Relaxed surfaces of Cs4CdAs14 (P21/c)

Miller indices refer to the conventional cell with roughly a = 10.6 Å, b = 16.8 Å, c = 14.4 Å, beta = 91.8°. A slab's termination, or an adsorbate's site, needn't be the most stable one. Unless it was free, the lattice is the bulk crystal's, which may come from another functional.

A (121) slab (112 As, 8 Cd and 32 Cs atoms), relaxed in r2SCAN+rVV10 with the first 46 atoms held:
152
Lattice="18.1314 0 0 -5.1764 23.7039 0 0 0 28.3116" pbc="T T F"
As 5.539 16.614 11.888
As 11.059 8.118 12.019
As 10.414 1.16 12.176
As 2.216 3.221 12.215
As 7.308 13.466 12.277
As 13.178 9.232 12.449
As 1.481 19.647 12.534
As 2.036 15.323 12.745
As 13.07 18.731 12.753
As 13.243 3.646 12.997
As 4.587 7.893 12.989
Cs 4.084 11.783 13.118
As 0.766 13.242 13.192
As 10.982 3.129 13.538
As -0.373 15.43 13.476
Cs -2.612 23.271 13.477
As 6.55 9.052 13.595
As 12.357 20.821 13.607
Cs 9.74 11.156 13.738
Cs 9.538 23.646 13.967
Cs -2.41 11.644 14.116
Cs 3.044 22.647 14.099
Cd 0.257 2.586 14.16
Cs 8.887 6.095 14.196
Cd 6.221 15.153 14.152
Cs -1.743 18.795 14.212
Cs 9.894 17.797 14.344
Cs 14.868 6.582 14.573
As -0.072 8.686 14.717
As 7.076 20.622 14.705
As 6.85 2.309 14.836
As 13.626 14.61 14.774
Cs 3.913 18.171 14.834
As 5.712 4.497 15.12
Cs 2.394 5.956 15.193
As 1.891 9.845 15.322
As 11.366 14.093 15.315
As 4.442 2.416 15.566
As 6.362 22.711 15.558
As -0.18 21.795 15.777
As 11.431 8.507 15.863
As -0.83 4.273 16.034
As 4.262 14.518 16.096
As 14.195 16.579 16.135
As 13.55 9.621 16.292
As 0.939 1.125 16.424
Cs 9.906 1.291 8.422
Cd 12.105 20.956 8.42
Cs -1.857 23.488 8.514
Cs 4.286 17.535 8.627
As 0.873 2.602 8.775
As 6.449 14.618 8.762
As 1.904 20.53 8.776
Cs 15.763 0.952 8.873
As 13.293 8.265 8.872
Cs 3.107 12.433 8.923
As 12.278 10.485 9.191
Cs 8.861 11.792 9.19
As -0.03 4.698 9.437
As 8.397 15.818 9.369
As -0.348 20.047 9.387
As 10.918 8.438 9.636
As 11.432 4.131 9.846
As -0.285 14.474 9.927
As 5.662 10.279 10.123
As 2.537 22.513 10.121
As 7.374 7.167 10.409
As 1.833 15.589 10.365
As -4.15 21.484 10.35
As 10.416 20.307 10.493
As -3.993 19.107 10.573
As 13.291 2.82 10.703
As 3.922 8.778 10.7
As 11.73 18.328 10.699
Cd 0.287 17.772 10.788
As 0.994 1.574 10.913
As 5.111 6.632 10.895
As 14.493 7.866 10.907
As 5.484 14.348 10.925
As 12.382 0.607 10.964
As 3.151 20.231 10.953
Cs 0.048 8.655 11.07
As -0.002 12.417 11.115
Cs 12.959 14.838 11.129
Cs 6.811 20.75 11.191
As 12.93 11.299 11.318
As 7.786 17.187 11.344
As 0.615 23.169 11.324
As 9.735 3.473 11.393
As 7.491 9.358 11.398
Cs 5.88 3.245 11.457
As 16.735 4.335 11.484
Cd 12.602 5.967 11.512
As -1.583 15.861 11.477
As 11.899 21.943 11.541
As -0.352 21.001 11.625
As 0.96 5.164 11.66
As 9.024 15.016 11.667
As 16.953 1.993 11.969
As 7.656 15.746 16.343
As 15.584 2.723 16.645
As 5.517 12.575 16.652
As 1.653 20.442 16.687
As 8.061 1.878 16.835
Cd 12.007 11.772 16.799
As 7.874 13.404 16.827
As 7.533 19.499 16.77
As -1.013 8.38 16.914
As 14.874 14.266 16.919
Cs 0.598 14.493 16.854
As 16.823 0.552 16.968
As 11.679 6.44 16.994
As 0.686 18.274 16.988
Cs 12.621 20.693 17.121
Cs 11.65 2.901 17.182
As 6.48 5.322 17.197
Cs 6.429 9.084 17.241
As 12.226 17.132 17.348
As 0.993 3.391 17.387
As 10.116 9.873 17.405
As 1.367 11.107 17.416
As 5.484 16.165 17.399
As -1.85 21.211 17.358
Cd 1.014 23.671 17.523
As 2.555 8.961 17.612
As 11.317 14.919 17.609
As 7.703 23.115 17.613
As 5.294 22.336 17.739
As 9.017 21.136 17.818
As 4.644 2.149 17.946
As -0.896 10.572 17.903
As 5.451 19.959 17.961
As 0.816 7.46 18.189
As -1.236 18.929 18.19
As 6.762 3.265 18.385
As 13.177 13.608 18.465
As 13.691 9.301 18.676
As 16.212 1.921 18.942
As 6.508 13.041 18.874
As 1.649 21.396 18.925
Cs 15.748 5.947 19.121
As 12.331 7.254 19.121
Cs 3.371 5.306 19.389
As 11.316 9.474 19.44
Cs 8.846 16.787 19.439
As 0.029 3.121 19.55
As 5.605 15.137 19.536
As -0.603 20.913 19.535
Cs 2.192 0.204 19.685
Cs 3.158 17.955 19.797
Cs -3.428 16.448 19.89
Cd 7.328 20.487 19.892

A (121) slab (112 As, 8 Cd and 32 Cs atoms), relaxed in r2SCAN+rVV10 with the first 46 atoms held:
152
Lattice="18.1314 0 0 -5.1764 23.7039 0 0 0 28.3116" pbc="T T F"
As 5.539 16.614 11.888
As 11.059 8.118 12.019
As 10.414 1.16 12.176
As 2.216 3.221 12.215
As 7.308 13.466 12.277
As 13.178 9.232 12.449
As 1.481 19.647 12.534
As 2.036 15.323 12.745
As 13.07 18.731 12.753
As 13.243 3.646 12.997
As 4.587 7.893 12.989
Cs 4.084 11.783 13.118
As 0.766 13.242 13.192
As 10.982 3.129 13.538
As -0.373 15.43 13.476
Cs -2.612 23.271 13.477
As 6.55 9.052 13.595
As 12.357 20.821 13.607
Cs 9.74 11.156 13.738
Cs 9.538 23.646 13.967
Cs -2.41 11.644 14.116
Cs 3.044 22.647 14.099
Cd 0.257 2.586 14.16
Cs 8.887 6.095 14.196
Cd 6.221 15.153 14.152
Cs -1.743 18.795 14.212
Cs 9.894 17.797 14.344
Cs 14.868 6.582 14.573
As -0.072 8.686 14.717
As 7.076 20.622 14.705
As 6.85 2.309 14.836
As 13.626 14.61 14.774
Cs 3.913 18.171 14.834
As 5.712 4.497 15.12
Cs 2.394 5.956 15.193
As 1.891 9.845 15.322
As 11.366 14.093 15.315
As 4.442 2.416 15.566
As 6.362 22.711 15.558
As -0.18 21.795 15.777
As 11.431 8.507 15.863
As -0.83 4.273 16.034
As 4.262 14.518 16.096
As 14.195 16.579 16.135
As 13.55 9.621 16.292
As 0.939 1.125 16.424
Cs 9.91 1.284 8.423
Cd 12.114 20.964 8.41
Cs -1.86 23.49 8.512
Cs 4.282 17.539 8.628
As 0.868 2.605 8.779
As 6.44 14.615 8.762
As 1.908 20.535 8.779
Cs 15.762 0.939 8.879
As 13.29 8.268 8.87
Cs 3.11 12.434 8.92
As 12.274 10.49 9.191
Cs 8.855 11.796 9.199
As -0.031 4.703 9.441
As 8.391 15.813 9.364
As -0.344 20.044 9.384
As 10.916 8.442 9.636
As 11.432 4.126 9.846
As -0.282 14.473 9.925
As 5.66 10.277 10.135
As 2.529 22.521 10.127
As 1.836 15.588 10.366
As -4.139 21.481 10.35
As 7.413 7.076 10.544
As 10.422 20.321 10.492
As -3.991 19.107 10.572
As 13.293 2.816 10.705
As 3.938 8.777 10.686
As 11.728 18.337 10.696
Cd 0.29 17.77 10.786
As 0.987 1.577 10.916
As 5.126 6.612 10.932
As 14.491 7.865 10.904
As 5.48 14.35 10.929
As 12.385 0.604 10.969
As 3.153 20.242 10.959
Cs 0.051 8.654 11.057
As 0.001 12.416 11.115
Cs 12.957 14.852 11.144
Cs 6.82 20.738 11.188
As 12.932 11.301 11.315
As 7.788 17.182 11.341
As 0.603 23.165 11.327
As 9.734 3.468 11.392
As 7.501 9.331 11.395
Cs 5.888 3.226 11.462
As 16.736 4.345 11.489
Cd 12.598 5.964 11.511
As -1.581 15.858 11.474
As 11.911 21.947 11.542
As -0.357 20.993 11.623
As 0.964 5.168 11.662
As 9.026 15.011 11.659
As 16.946 2.004 11.972
As 7.663 15.735 16.339
As 5.513 12.571 16.65
As 15.583 2.728 16.652
As 1.658 20.45 16.689
As 8.059 1.881 16.838
Cd 12.011 11.775 16.801
As 7.873 13.394 16.823
Cs 0.589 14.513 16.849
As 7.521 19.495 16.77
As -1.023 8.408 16.917
As 14.874 14.271 16.92
As 16.821 0.557 16.971
As 11.677 6.438 16.996
As 0.698 18.278 16.984
Cs 12.613 20.705 17.124
Cs 11.652 2.887 17.168
As 6.477 5.323 17.197
Cs 6.427 9.084 17.255
As 12.224 17.135 17.343
As 0.997 3.389 17.383
As 10.118 9.874 17.407
As 1.351 11.127 17.38
As 5.49 16.162 17.396
As -1.852 21.201 17.353
Cd 1.011 23.673 17.525
As 2.539 8.962 17.626
As 11.316 14.923 17.607
As 7.704 23.106 17.616
As 5.292 22.336 17.739
As -0.935 10.663 17.768
As 9.01 21.122 17.82
As 4.641 2.151 17.946
As 5.44 19.962 17.961
As 0.817 7.462 18.177
As -1.228 18.922 18.185
As 6.759 3.266 18.386
As 13.177 13.612 18.466
As 13.693 9.297 18.676
As 16.218 1.926 18.948
As 6.508 13.036 18.871
As 1.645 21.399 18.927
Cs 15.754 5.943 19.113
As 12.335 7.249 19.121
Cs 3.368 5.305 19.392
As 11.319 9.471 19.441
Cs 8.846 16.8 19.433
As 0.038 3.124 19.549
As 5.609 15.134 19.533
As -0.607 20.907 19.532
Cs 2.195 0.2 19.683
Cs 3.161 17.953 19.799
Cs -3.432 16.455 19.889
Cd 7.319 20.479 19.901

A (120) slab (112 As, 8 Cd and 32 Cs atoms), relaxed in r2SCAN+rVV10 with the first 94 atoms held:
152
Lattice="14.3705 0 0 0.6669 27.0048 0 0 0 33.1966" pbc="T T F"
As 5.051 23.249 12.435
As 5.067 7.363 12.465
Cs 13.586 1.986 12.642
As 8.488 9.131 12.72
As 6.668 10.863 12.679
Cs 1.936 9.986 12.845
As 5.07 20.812 12.889
Cd 7.161 5.643 13.086
Cd 1.025 19.054 13.157
Cd 14.346 5.951 13.477
Cd 8.21 19.363 13.548
As 10.301 4.193 13.744
Cs 13.435 15.019 13.788
As 6.883 15.874 13.913
As 6.638 3.005 13.976
As 8.703 14.142 13.954
Cs 1.785 23.019 13.991
As 10.32 1.756 14.199
As 10.303 17.642 14.169
As 6.145 24.302 14.251
As 7.969 7.78 14.608
As 5.308 10.479 14.567
As 3.116 4.97 14.732
As 5.553 8.118 14.731
As 3.118 18.047 14.683
As 12.997 11.195 14.753
As 7.706 22.578 14.799
Cs 3.879 0.525 14.998
As 1.913 7.023 15.029
As 6.273 20.619 14.954
As 12.826 24.315 14.99
As 14.187 26.24 15.061
Cs 3.973 13.779 15.194
As 8.605 3.173 15.303
As 1.42 3.216 15.358
As 8.908 16.138 15.378
Cs 11.503 7.564 15.531
As 14.587 20.033 15.591
Cs 11.053 20.981 15.598
As 13.823 4.466 15.832
As 1.723 16.519 15.862
As 2.633 20.073 15.949
Cs 9.455 25.873 15.874
Cs 8.637 11.146 16.062
As 11.903 12.713 16.202
As 14.558 10.258 16.3
As 14.068 17.881 16.462
As 1.636 25.794 16.734
As 0.479 6.412 16.896
As 3.134 3.957 16.994
Cs 6.4 5.524 17.135
As 13.071 23.602 17.248
As 13.315 0.151 17.335
Cs 6.249 17.802 17.323
As 1.215 12.204 17.365
Cs 4.651 22.694 17.599
As 1.117 23.642 17.605
Cs 3.534 9.106 17.666
As 6.129 0.532 17.818
As 13.618 13.454 17.839
As 6.433 13.497 17.894
Cs 11.064 2.891 18.003
As 1.518 17.435 18.136
As 13.125 9.647 18.168
Cs 11.159 16.145 18.199
As 2.878 19.36 18.206
As 9.431 23.055 18.242
As 2.04 5.475 18.444
As 7.998 21.097 18.398
As 9.485 8.552 18.466
As 11.922 11.7 18.465
As 12.586 25.628 18.513
As 9.73 6.191 18.629
As 7.068 8.891 18.588
As 9.559 19.373 18.945
As 4.718 14.914 18.998
As 5.401 26.032 19.027
As 6.335 2.528 19.242
As 8.4 13.665 19.221
Cs 13.919 20.656 19.205
As 8.155 0.796 19.283
Cs 1.603 1.651 19.408
As 4.736 12.477 19.452
Cd 7.494 24.312 19.648
Cd 0.691 10.719 19.72
Cd 14.679 24.62 20.04
Cd 7.877 11.027 20.111
As 10.634 22.862 20.307
Cs 13.101 6.684 20.351
As 8.369 5.807 20.517
As 6.549 7.539 20.476
Cs 1.452 14.684 20.554
As 9.97 9.307 20.732
As 10.653 20.425 20.762
As 13.375 19.784 8.247
As 12.643 5.669 8.377
As 13.93 7.628 8.571
Cs 9.415 19.45 9.542
Cs 9.574 7.184 9.565
As 0.497 18.721 9.76
As 12.362 21.251 9.759
As 1.314 7.186 10.269
As 12.757 4.9 10.609
As 13.596 8.488 10.882
As 1.545 20.609 10.94
Cs 4.04 18.005 10.952
Cs 4.277 4.108 11.145
As 0.785 5.003 11.074
As 6.453 8.866 11.235
As 6.722 21.816 11.295
As 13.967 21.831 11.514
Cs 11.186 11.224 11.589
As 13.428 18.031 11.605
Cs 11.202 24.361 11.595
As 9.09 4.351 11.683
As 7.667 2.394 11.834
As 9.855 16.855 11.898
As 12.244 6.885 12.01
As 7.44 17.201 12.017
As 12.23 20.063 11.994
As 10.054 14.503 12.066
As 9.223 0.684 12.418
As 8.687 21.957 12.636
As 7.017 21.718 20.561
As 5.814 15.986 20.779
As 4.983 2.167 21.131
As 2.794 9.785 21.187
As 3.474 23.612 21.202
As 8.265 26.474 21.18
As 5.849 26.819 21.298
As 7.37 14.276 21.363
As 5.947 12.319 21.514
Cs 3.851 5.446 21.608
Cs 4.502 19.314 21.602
As 2.276 25.644 21.592
As 1.737 21.844 21.682
As 8.982 21.859 21.901
As 8.584 7.804 21.962
As 14.252 11.667 22.122
Cs 10.76 12.562 22.052
Cs 11.664 25.67 22.245
As 1.442 8.182 22.315
As 14.159 23.066 22.256
As 2.28 11.77 22.588
As 13.724 9.485 22.928
As 3.342 22.424 23.438
As 0.836 24.953 23.436
Cs 5.463 9.486 23.632
Cs 6.289 24.225 23.655
As 1.108 9.042 24.625
As 2.395 11.001 24.82
As 2.329 23.891 24.949

A (001) slab (56 As, 4 Cd and 16 Cs atoms), relaxed in r2SCAN+rVV10 with the first 29 atoms held:
76
Lattice="10.6139 0 0 0 16.706 0 0 0 30.4678" pbc="T T F"
As 3.444 4.211 12.579
As 3.913 12.837 12.563
Cs 7.172 6.426 12.879
As 0.236 6.308 12.971
As 3.559 8.034 13.203
As 1.148 15.104 13.387
As 3.096 16.437 13.693
As 1.941 12.857 13.897
As 1.627 4.805 14.219
As 3.821 5.955 14.306
Cs 0.179 9.669 14.592
Cs 5.582 10.617 14.867
Cs 5.258 2.264 15.096
Cs 0.046 1.316 15.372
As 9.213 13.158 15.745
As 7.019 14.308 15.657
As 8.899 4.504 16.066
As 7.744 8.084 16.27
As 9.692 6.751 16.577
As 7.281 16.387 16.76
As 10.603 14.661 16.992
Cs 3.667 14.779 17.084
As 6.926 4.484 17.4
As 7.395 12.564 17.385
Cs 2.575 7.036 17.535
As 6.232 6.838 17.584
As 3.053 10.907 17.699
As 2.592 2.996 17.772
As 0.808 10.26 18.147
Cs 10.447 7.193 8.191
As 7.356 10.439 8.49
As 9.485 11.675 8.535
As 9.134 3.892 8.949
As 7.824 0.385 9.067
As 9.839 1.591 9.348
As 7.538 8.527 9.88
As 0.272 10.336 9.944
As 7.604 12.395 10.025
Cs 4.111 10.167 10.115
Cs 2.819 1.286 10.206
As 7.193 4.002 10.312
As 6.459 1.664 10.483
As 3.29 14.147 10.528
As 2.857 5.367 10.601
Cd 0.187 4.409 11.018
As 1.048 14.823 10.965
As 9.174 9.341 11.399
As 1.911 7.374 11.582
Cd 0.222 12.347 11.73
As 10.08 1.894 11.803
As 8.223 11.463 12.152
Cs 8.25 15.405 12.174
As 7.871 2.608 12.339
As 4.614 15.193 12.38
Cd 10.567 3.977 18.191
As 8.921 15.745 18.377
As 1.653 0.99 18.785
Cd 0.073 12.778 18.87
As 9.825 6.467 19.031
As 8.033 13.702 19.392
As 7.59 5.791 19.457
Cs 8.054 9.641 19.495
Cs 6.791 1.838 19.617
As 4.364 9.892 19.596
As 3.662 12.261 19.701
As 3.268 4.093 19.766
As 0.02 2.125 20.214
As 3.342 0.313 20.349
As 0.903 10 20.601
As 2.857 8.719 20.959
As 1.71 12.264 21.048
As 1.476 3.571 21.44
As 3.617 2.347 21.531
Cs 0.195 15.51 21.519
Cs 5.319 14.414 21.762
Cs 4.982 6.205 21.952

A (102) slab (112 As, 8 Cd and 32 Cs atoms), relaxed in r2SCAN+rVV10 with the first 84 atoms held:
152
Lattice="16.706 0 0 0 26.0056 0 0 0 31.0742" pbc="T T F"
As 14.799 12.094 12.514
As 10.26 25.097 12.514
Cs 14.442 6.303 12.612
Cs 6.089 6.7 12.6
Cs 10.617 19.306 12.612
Cs 2.264 19.702 12.6
As 6.446 0.909 12.698
As 1.907 13.912 12.698
Cd 4.425 12.843 12.931
Cd 3.927 25.846 12.931
Cs 9.67 2.72 13.163
Cs 15.389 15.722 13.163
As 13.71 2.603 13.371
Cs 1.927 3.879 13.391
As 11.348 15.605 13.371
Cs 6.426 16.882 13.391
As 5.799 3.028 13.564
As 2.554 16.031 13.564
As 15.751 1.299 13.705
As 9.308 14.302 13.705
As 10.398 12.139 13.929
As 14.661 25.141 13.929
As 2.398 7.461 14.052
As 5.955 20.464 14.052
As 1.602 12.669 14.779
As 6.751 25.672 14.779
As 8.622 7.727 14.964
As 16.437 20.73 14.964
As 0.319 7.07 15.116
As 8.034 20.073 15.116
As 9.868 5.742 15.224
Cs 7.037 11.196 15.249
As 15.191 18.745 15.224
Cs 1.316 24.199 15.249
As 3.548 9.242 15.337
As 4.805 22.245 15.337
As 12.564 2.027 15.374
As 12.202 8.802 15.431
As 12.494 15.03 15.374
As 12.857 21.805 15.431
As 12.222 6.421 15.454
As 12.837 19.424 15.454
As 4.504 0.046 15.643
As 4.484 2.427 15.62
As 3.849 13.048 15.643
As 3.869 15.43 15.62
As 4.142 6.821 15.7
As 11.901 12.609 15.737
As 4.211 19.824 15.7
As 13.158 25.612 15.737
Cs 15.39 10.655 15.825
Cs 9.669 23.658 15.825
As 6.838 3.106 15.85
As 1.515 16.109 15.85
As 16.387 1.778 15.958
As 8.672 14.78 15.958
As 8.084 1.121 16.111
As 0.269 14.124 16.111
As 9.955 9.182 16.295
As 15.104 22.185 16.295
As 14.308 1.387 17.022
As 10.751 14.39 17.022
As 2.045 9.712 17.145
As 6.308 22.715 17.145
As 0.955 7.549 17.369
As 7.398 20.552 17.369
As 10.907 5.82 17.51
As 14.152 18.823 17.51
Cs 14.779 4.969 17.683
As 2.996 6.246 17.704
Cs 10.28 17.972 17.683
As 5.357 19.248 17.704
Cs 7.036 6.128 17.911
Cs 1.317 19.131 17.911
Cd 12.778 9.008 18.143
Cd 12.28 22.011 18.143
As 10.26 7.939 18.376
As 14.799 20.942 18.376
Cs 10.617 2.148 18.474
Cs 2.264 2.545 18.462
Cs 14.442 15.151 18.474
Cs 6.089 15.548 18.462
As 6.446 9.757 18.56
As 1.907 22.76 18.56
As 6.069 10.804 8.396
As 2.284 23.807 8.396
Cs 15.804 0.153 8.907
Cs 9.255 13.155 8.907
As 16.327 11.712 9.006
As 8.732 24.714 9.006
As 5.249 12.974 9.344
As 3.104 25.977 9.344
As 15.026 9.793 9.385
As 10.033 22.796 9.385
As 12.821 12.91 9.608
As 12.238 25.913 9.608
As 12.698 10.536 9.67
As 12.361 23.539 9.67
As 7.831 10.013 9.778
As 4.081 10.837 9.839
As 0.522 23.015 9.778
As 4.272 23.84 9.839
As 9.93 0.24 10.35
As 15.129 13.243 10.35
As 1.795 0.385 11.311
As 6.558 13.388 11.311
As 14.082 9.966 11.722
As 10.977 22.969 11.722
As 7.194 11.037 11.81
As 1.159 24.04 11.81
Cs 1.177 10.248 11.938
Cs 7.176 23.251 11.938
As 4.897 10.267 12.024
As 3.456 23.27 12.024
Cs 10.44 9.102 12.07
Cs 14.619 22.105 12.07
Cd 12.797 0.131 12.231
Cd 12.261 13.134 12.231
Cd 3.908 8.717 18.843
Cd 4.445 21.72 18.843
As 13.25 11.584 19.05
Cs 2.087 12.749 19.004
As 11.809 24.586 19.05
Cs 6.266 25.751 19.004
Cs 9.53 11.603 19.137
Cs 15.529 24.605 19.137
As 15.547 10.814 19.264
As 9.512 23.817 19.264
As 5.729 11.885 19.352
As 2.624 24.887 19.352
As 14.911 8.463 19.763
As 10.148 21.465 19.763
As 6.776 8.608 20.724
As 1.577 21.611 20.724
As 12.434 11.014 21.236
As 12.625 24.017 21.236
As 16.184 11.838 21.296
As 8.875 24.841 21.296
As 4.345 11.315 21.404
As 4.008 24.318 21.404
As 4.468 8.94 21.467
As 3.885 21.943 21.467
As 13.602 8.877 21.73
As 6.673 12.057 21.689
As 11.457 21.879 21.73
As 1.68 25.06 21.689
As 7.974 10.139 22.068
As 0.379 23.142 22.068
Cs 0.902 8.696 22.167
Cs 7.451 21.698 22.167
As 14.422 11.047 22.678
As 10.637 24.05 22.678

A (102) slab (168 As, 12 Cd and 48 Cs atoms), relaxed in r2SCAN+rVV10 with the first 84 atoms held:
228
Lattice="16.706 0 0 0 26.0056 0 0 0 36.9364" pbc="T T F"
As 12.202 8.802 15.431
As 12.857 21.805 15.431
As 12.222 6.421 15.454
As 12.837 19.424 15.454
As 4.504 0.046 15.643
As 4.484 2.427 15.62
As 3.849 13.048 15.643
As 3.869 15.43 15.62
As 4.142 6.821 15.7
As 11.901 12.609 15.737
As 4.211 19.824 15.7
As 13.158 25.612 15.737
Cs 15.39 10.655 15.825
Cs 9.669 23.658 15.825
As 6.838 3.106 15.85
As 1.515 16.109 15.85
As 16.387 1.778 15.958
As 8.672 14.78 15.958
As 8.084 1.121 16.111
As 0.269 14.124 16.111
As 9.955 9.182 16.295
As 15.104 22.185 16.295
As 14.308 1.387 17.022
As 10.751 14.39 17.022
As 2.045 9.712 17.145
As 6.308 22.715 17.145
As 0.955 7.549 17.369
As 7.398 20.552 17.369
As 10.907 5.82 17.51
As 14.152 18.823 17.51
Cs 14.779 4.969 17.683
As 2.996 6.246 17.704
Cs 10.28 17.972 17.683
As 5.357 19.248 17.704
Cs 7.036 6.128 17.911
Cs 1.317 19.131 17.911
Cd 12.778 9.008 18.143
Cd 12.28 22.011 18.143
As 10.26 7.939 18.376
As 14.799 20.942 18.376
Cs 10.617 2.148 18.474
Cs 2.264 2.545 18.462
Cs 14.442 15.151 18.474
Cs 6.089 15.548 18.462
As 6.446 9.757 18.56
As 1.907 22.76 18.56
Cd 3.927 8.688 18.794
Cd 4.425 21.691 18.794
Cs 9.67 11.568 19.025
Cs 15.389 24.57 19.025
As 13.71 11.451 19.233
As 11.348 24.453 19.233
Cs 1.927 12.727 19.253
Cs 6.426 25.73 19.253
As 5.799 11.876 19.426
As 2.554 24.879 19.426
As 15.751 10.147 19.567
As 9.308 23.15 19.567
As 14.661 7.984 19.791
As 10.398 20.987 19.791
As 5.955 3.306 19.914
As 2.398 16.309 19.914
As 6.751 8.514 20.641
As 1.602 21.517 20.641
As 16.437 3.572 20.826
As 8.622 16.575 20.826
As 8.034 2.916 20.978
As 0.319 15.918 20.978
As 15.191 1.587 21.086
Cs 1.316 7.041 21.111
As 9.868 14.59 21.086
Cs 7.037 20.044 21.111
As 4.805 5.087 21.199
As 12.564 10.875 21.236
As 3.548 18.09 21.199
As 12.494 23.878 21.236
As 12.837 2.266 21.316
As 12.857 4.648 21.294
As 12.222 15.269 21.316
As 12.202 17.651 21.294
As 4.504 8.894 21.505
As 4.484 11.275 21.482
As 3.849 21.896 21.505
As 3.869 24.278 21.482
As 6.073 10.608 8.437
As 2.28 23.611 8.437
Cs 9.207 12.836 8.819
Cs 15.852 25.839 8.819
As 16.225 11.649 8.979
As 8.834 24.652 8.979
As 5.35 12.853 9.299
As 3.003 25.856 9.299
As 14.907 9.753 9.408
As 10.152 22.756 9.408
As 12.742 12.902 9.567
As 12.317 25.905 9.567
As 12.589 10.533 9.684
As 12.47 23.535 9.684
As 4.011 10.813 9.751
As 4.342 23.815 9.751
As 7.717 9.759 9.93
As 0.636 22.762 9.93
As 10.006 0.22 10.294
As 15.053 13.223 10.294
As 1.764 0.219 11.321
As 6.589 13.221 11.321
As 13.975 9.995 11.745
As 11.084 22.998 11.745
Cs 1.069 10.268 11.938
As 7.023 10.856 11.915
Cs 7.284 23.271 11.938
As 1.33 23.859 11.915
As 4.675 10.234 11.982
As 3.678 23.237 11.982
Cs 10.403 9.064 12.14
Cs 14.656 22.067 12.14
Cd 12.888 0.183 12.187
Cd 12.171 13.185 12.187
Cs 6.056 6.958 12.374
Cs 2.297 19.96 12.374
As 14.689 12.132 12.491
As 10.37 25.135 12.491
Cs 14.474 6.398 12.626
Cs 10.585 19.401 12.626
As 6.438 0.969 12.655
As 1.915 13.972 12.655
Cd 4.355 12.804 12.846
Cd 3.998 25.807 12.846
Cs 9.663 2.601 13.125
Cs 15.395 15.604 13.125
As 13.735 2.629 13.381
As 11.324 15.632 13.381
As 5.791 3.067 13.571
Cs 1.861 3.658 13.604
As 2.562 16.07 13.571
Cs 6.492 16.66 13.604
As 15.753 1.301 13.694
As 9.306 14.304 13.694
As 10.381 12.153 13.943
As 14.678 25.156 13.943
As 2.391 7.451 14.05
As 5.962 20.453 14.05
As 1.614 12.696 14.726
As 6.739 25.699 14.726
As 8.587 7.704 15.005
As 16.472 20.707 15.005
As 0.324 7.035 15.119
As 8.029 20.037 15.119
As 9.853 5.728 15.234
As 15.206 18.731 15.234
As 3.54 9.239 15.332
As 4.813 22.242 15.332
As 12.578 2.035 15.37
Cs 7.046 11.334 15.41
As 12.481 15.038 15.37
Cs 1.307 24.337 15.41
Cs 9.66 6.362 21.527
Cs 15.399 19.365 21.527
As 4.225 2.658 21.566
As 13.166 8.457 21.604
As 4.128 15.661 21.566
As 11.893 21.46 21.604
As 6.853 11.968 21.702
As 1.5 24.971 21.702
As 16.382 10.662 21.817
As 8.677 23.664 21.817
As 8.119 9.992 21.931
As 0.234 22.995 21.931
As 15.092 5 22.21
As 9.967 18.003 22.21
As 14.315 10.246 22.886
As 10.744 23.248 22.886
As 6.325 5.543 22.993
As 2.028 18.546 22.993
As 7.4 3.392 23.242
As 0.953 16.395 23.242
Cs 10.214 1.036 23.332
Cs 14.845 14.038 23.332
As 14.144 1.626 23.365
As 10.915 14.629 23.365
As 5.382 2.064 23.555
As 2.971 15.067 23.555
Cs 1.31 2.093 23.812
Cs 7.042 15.095 23.812
Cd 12.351 4.892 24.09
Cd 12.708 17.895 24.09
As 14.791 3.724 24.282
Cs 2.232 11.298 24.311
As 10.268 16.727 24.282
Cs 6.121 24.301 24.311
As 2.017 5.564 24.446
As 6.336 18.567 24.446
Cs 10.65 10.739 24.563
Cs 14.409 23.741 24.563
Cd 4.535 4.511 24.75
Cd 3.818 17.514 24.75
Cs 6.303 8.632 24.797
Cs 2.05 21.635 24.797
As 9.683 6.84 25.022
Cs 15.637 7.428 24.998
As 12.031 7.462 24.954
As 15.376 19.843 25.022
Cs 9.422 20.431 24.998
As 13.028 20.465 24.954
As 2.731 7.701 25.191
As 5.622 20.704 25.191
As 10.117 4.475 25.616
As 14.942 17.478 25.616
As 1.653 4.473 26.642
As 6.7 17.476 26.642
As 8.989 7.937 27.006
As 16.07 20.94 27.006
As 12.695 6.884 27.185
As 12.364 19.886 27.185
As 4.117 7.164 27.253
As 4.236 20.166 27.253
As 3.964 4.794 27.369
As 4.389 17.797 27.369
As 1.799 7.943 27.529
As 6.554 20.946 27.529
As 11.356 4.843 27.637
As 13.703 17.846 27.637
As 0.481 6.047 27.957
As 7.872 19.05 27.957
Cs 7.499 4.86 28.117
Cs 0.854 17.863 28.117
As 10.633 7.088 28.499
As 14.426 20.091 28.499
